Relaxed surfaces of LiBaP (P63/mmc)

Miller indices refer to the conventional cell with roughly a = 4.5 Å, c = 8.8 Å. A slab's termination, or an adsorbate's site, needn't be the most stable one. Unless it was free, the lattice is the bulk crystal's, which may come from another functional.

A (10-10) slab with C added as an adsorbate (8 Ba, 1 C, 8 Li and 8 P atoms, net moment 2 μB), relaxed in r2SCAN with the first 16 atoms held:
25
Lattice="-9.034 0 0 -4.517 -8.7221 0 0 0 24.9276" pbc="T T F"
Li -11.292 -6.542 6.811
Li -6.775 -6.542 6.811
P -9.034 -6.542 7.99
P -4.517 -6.542 7.99
Ba -11.292 -8.711 9.27
Ba -6.775 -8.711 9.27
Ba -11.292 -4.372 9.27
Ba -6.775 -4.372 9.27
Li -9.034 -6.542 10.543
Li -4.517 -6.542 10.543
P -9.034 -2.181 10.642
P -4.517 -2.181 10.642
P -11.292 -6.542 11.785
P -6.775 -6.542 11.785
Li -6.775 -2.181 11.885
Li -2.258 -2.181 11.885
Ba -9.106 -4.299 13.195
Ba -4.451 -4.297 13.204
Ba -4.452 -0.071 13.205
Ba -0.068 -0.067 13.195
C -2.251 -2.172 13.809
P -6.79 -2.183 14.466
P -2.288 -2.191 15.513
Li -8.752 -2.187 15.954
Li -4.858 -2.187 15.977

A (10-10) slab with C added as an adsorbate (8 Ba, 1 C, 8 Li and 8 P atoms, net moment 2 μB), relaxed in r2SCAN with the first 16 atoms held:
25
Lattice="-9.034 0 0 -4.517 -8.7221 0 0 0 24.9276" pbc="T T F"
Li -11.292 -6.542 6.811
Li -6.775 -6.542 6.811
P -9.034 -6.542 7.99
P -4.517 -6.542 7.99
Ba -11.292 -8.711 9.27
Ba -6.775 -8.711 9.27
Ba -11.292 -4.372 9.27
Ba -6.775 -4.372 9.27
Li -9.034 -6.542 10.543
Li -4.517 -6.542 10.543
P -9.034 -2.181 10.642
P -4.517 -2.181 10.642
P -11.292 -6.542 11.785
P -6.775 -6.542 11.785
Li -6.775 -2.181 11.885
Li -2.258 -2.181 11.885
Ba -13.503 -8.647 13.076
Ba -8.983 -4.439 13.08
Ba -4.515 -4.256 13.309
Ba -4.516 -0.108 13.31
P -7.068 -2.179 14.314
P -2.07 -2.176 14.397
C -3.598 -2.188 15.159
Li -8.987 -2.178 15.66
Li -5.389 -2.19 15.935

A (10-10) slab with C added as an adsorbate (8 Ba, 1 C, 8 Li and 8 P atoms, net moment 2 μB), relaxed in r2SCAN with the first 16 atoms held:
25
Lattice="-9.034 0 0 -4.517 -8.7221 0 0 0 24.9276" pbc="T T F"
Li -11.292 -6.542 6.811
Li -6.775 -6.542 6.811
P -9.034 -6.542 7.99
P -4.517 -6.542 7.99
Ba -11.292 -8.711 9.27
Ba -6.775 -8.711 9.27
Ba -11.292 -4.372 9.27
Ba -6.775 -4.372 9.27
Li -9.034 -6.542 10.543
Li -4.517 -6.542 10.543
P -9.034 -2.181 10.642
P -4.517 -2.181 10.642
P -11.292 -6.542 11.785
P -6.775 -6.542 11.785
Li -6.775 -2.181 11.885
Li -2.258 -2.181 11.885
Ba -9.002 -8.707 13.294
Ba -4.551 -8.704 13.297
Ba -9.001 -4.378 13.294
Ba -4.551 -4.381 13.298
C -6.771 -6.542 13.525
P -2.256 -2.255 14.473
P -6.773 -2.104 14.472
Li -9.031 -2.182 15.688
Li -4.514 -2.18 15.688

A (10-10) slab (8 Ba, 8 Li and 8 P atoms), relaxed in r2SCAN with the first 16 atoms held:
24
Lattice="-9.034 0 0 -4.517 -8.7221 0 0 0 24.9276" pbc="T T F"
Li -11.292 -6.542 6.811
Li -6.775 -6.542 6.811
P -9.034 -6.542 7.99
P -4.517 -6.542 7.99
Ba -11.292 -8.711 9.27
Ba -6.775 -8.711 9.27
Ba -11.292 -4.372 9.27
Ba -6.775 -4.372 9.27
Li -9.034 -6.542 10.543
Li -4.517 -6.542 10.543
P -9.034 -2.181 10.642
P -4.517 -2.181 10.642
P -11.292 -6.542 11.785
P -6.775 -6.542 11.785
Li -6.775 -2.181 11.885
Li -2.258 -2.181 11.885
Ba -9.033 -4.349 13.159
Ba -4.517 -4.35 13.159
Ba -9.033 -0.012 13.159
Ba -4.517 -0.012 13.159
P -6.776 -2.18 14.439
P -2.259 -2.181 14.447
Li -9.032 -2.181 15.622
Li -4.52 -2.181 15.622
